Relaxed structures: Fm-3m Cu(111) on C2/c ZnSiO3(100)

8 cells of Cu(111) on 1 of ZnSiO3(100), with [10-1] along [001]; the film is strained by +4.7% and +4.2% in the plane and −2.9% along its normal. The learned potential PET-MAD placed the film on the substrate, for up to three pairs of terminations. DFT then relaxed up to 6 Å on each side of the interface, with the rest of the substrate held and the rest of the film rigid, and the same atoms of each slab alone.

The interface (Cu48O48Si16Zn16), relaxed in r2SCAN+rVV10:
128
Lattice="5.2836 0 0 0 9.1084 0 0 0 43.2" pbc="T T F"
Zn 5.172 0.915 7.285
O 0.855 2.437 7.616
Zn 0.038 6.565 7.616
O 3.457 6.562 7.577
O 3.376 0.818 7.76
O 0.697 8.326 7.816
O 4.047 4.088 7.902
O 1.326 5.003 7.862
Si 0.297 3.71 8.343
Si 2.955 5.248 8.316
Si 3.31 0.793 9.341
Si 0.705 8.4 9.455
O 4.833 0.364 9.909
O 2.199 8.814 9.921
O 0.362 3.775 9.98
O 2.956 5.303 9.957
O 0.28 6.927 10.013
O 2.929 2.171 10.105
Zn 1.35 2.385 11.114
Zn 3.999 3.555 11.116
Zn 3.976 6.663 11.085
Zn 1.368 5.464 11.154
O 5.099 2.204 12.232
O 2.351 3.783 12.249
O 4.993 5.326 12.249
O 2.457 6.904 12.232
O 3.324 0.255 12.419
O 0.682 8.853 12.419
Si 4.79 0.774 12.912
Si 2.149 8.335 12.912
Si 2.346 3.781 13.88
Si 4.987 5.328 13.88
O 3.812 4.299 14.373
O 1.171 4.809 14.373
O 4.785 0.771 14.543
O 2.143 8.337 14.543
O 2.037 2.35 14.56
O 4.679 6.758 14.56
Zn 3.119 0.946 15.663
Zn 0.477 2.155 15.663
Zn 3.119 6.954 15.663
Zn 0.477 8.162 15.663
O 1.452 0.771 16.782
O 4.2 2.35 16.765
O 1.559 6.758 16.765
O 4.094 8.337 16.782
O 2.425 4.299 16.953
O 5.067 4.809 16.953
Si 3.892 3.781 17.445
Si 1.25 5.328 17.445
Si 1.447 0.774 18.413
Si 4.089 8.335 18.413
O 2.913 0.255 18.906
O 0.272 8.853 18.906
O 1.122 2.207 19.09
O 3.881 3.819 19.08
O 1.256 5.306 19.076
O 3.777 6.902 19.098
Zn 4.867 2.441 20.203
Zn 2.18 3.634 20.165
Zn 4.838 5.499 20.22
Zn 2.236 6.684 20.203
O 3.256 2.241 21.208
O 0.635 6.908 21.201
O 0.51 3.904 21.326
O 1.497 0.256 21.357
O 4.125 8.865 21.389
O 3.17 5.356 21.459
Si 2.952 0.807 21.866
Si 0.321 8.339 21.855
Si 0.478 3.701 22.95
Si 3.125 5.274 23.084
O 0.278 2.185 23.324
O 2.909 0.776 23.485
O 0.304 8.281 23.476
O 1.873 4.321 23.597
O 4.529 4.584 23.625
O 2.948 6.649 23.893
Zn 1.095 0.804 24.291
Zn 3.788 8.337 24.252
Cu 4.536 4.442 25.947
Cu 1.875 4.416 25.959
Cu 3.149 6.684 25.992
Cu 3.23 2.16 26.092
Cu 0.537 6.812 26.064
Cu 0.595 2.229 26.18
Cu 4.715 0.024 26.302
Cu 2.054 9.007 26.297
Cu 0.573 5.213 27.948
Cu 1.943 3.006 28.05
Cu 4.54 3.005 28.037
Cu 3.215 5.211 27.965
Cu 4.479 7.457 28.036
Cu 1.878 7.429 28.079
Cu 0.681 0.73 28.184
Cu 3.302 0.738 28.17
Cu 0.599 3.745 30.026
Cu 3.244 3.75 30.047
Cu 1.909 5.964 30.034
Cu 4.55 5.975 30.016
Cu 0.566 8.251 30.041
Cu 1.946 1.495 30.091
Cu 4.585 1.494 30.082
Cu 3.213 8.262 30.05
Cu 0.598 2.215 32.025
Cu 3.24 2.215 32.025
Cu 1.919 4.492 32.025
Cu 4.561 4.492 32.025
Cu 0.598 6.77 32.025
Cu 3.24 6.77 32.025
Cu 1.919 9.047 32.025
Cu 4.561 9.047 32.025
Cu 0.596 0.691 34.005
Cu 3.238 0.691 34.005
Cu 1.917 2.968 34.005
Cu 4.559 2.968 34.005
Cu 0.596 5.245 34.005
Cu 3.238 5.245 34.005
Cu 1.917 7.522 34.005
Cu 4.559 7.522 34.005
Cu 1.918 1.448 35.966
Cu 4.56 1.448 35.966
Cu 0.597 3.725 35.966
Cu 3.239 3.725 35.966
Cu 1.918 6.003 35.966
Cu 4.56 6.003 35.966
Cu 0.597 8.28 35.966
Cu 3.239 8.28 35.966

The strained slab of Fm-3m Cu(111) alone (Cu48), relaxed in r2SCAN+rVV10:
48
Lattice="5.2836 0 0 0 9.1084 0 0 0 23.04" pbc="T T F"
Cu 1.847 0.081 6.592
Cu 4.489 0.081 6.592
Cu 0.526 2.358 6.592
Cu 3.168 2.358 6.592
Cu 1.847 4.635 6.592
Cu 4.489 4.635 6.592
Cu 0.526 6.912 6.592
Cu 3.168 6.912 6.592
Cu 0.525 0.837 8.552
Cu 3.167 0.837 8.552
Cu 1.846 3.114 8.552
Cu 4.488 3.114 8.552
Cu 0.525 5.391 8.552
Cu 3.167 5.391 8.552
Cu 1.846 7.668 8.552
Cu 4.488 7.668 8.552
Cu 1.847 1.593 10.529
Cu 4.489 1.593 10.529
Cu 0.526 3.87 10.529
Cu 3.168 3.87 10.529
Cu 1.847 6.147 10.529
Cu 4.489 6.147 10.529
Cu 0.526 8.424 10.529
Cu 3.168 8.424 10.529
Cu 1.848 0.071 12.507
Cu 4.49 0.071 12.507
Cu 0.527 2.348 12.507
Cu 3.169 2.348 12.507
Cu 1.848 4.625 12.507
Cu 4.49 4.625 12.507
Cu 0.527 6.902 12.507
Cu 3.169 6.902 12.507
Cu 0.526 0.823 14.487
Cu 3.167 0.823 14.487
Cu 1.847 3.101 14.487
Cu 4.488 3.101 14.487
Cu 0.526 5.378 14.487
Cu 3.167 5.378 14.487
Cu 1.847 7.655 14.487
Cu 4.488 7.655 14.487
Cu 1.848 1.581 16.448
Cu 4.489 1.581 16.448
Cu 0.527 3.858 16.448
Cu 3.168 3.858 16.448
Cu 1.848 6.135 16.448
Cu 4.489 6.135 16.448
Cu 0.527 8.412 16.448
Cu 3.168 8.412 16.448
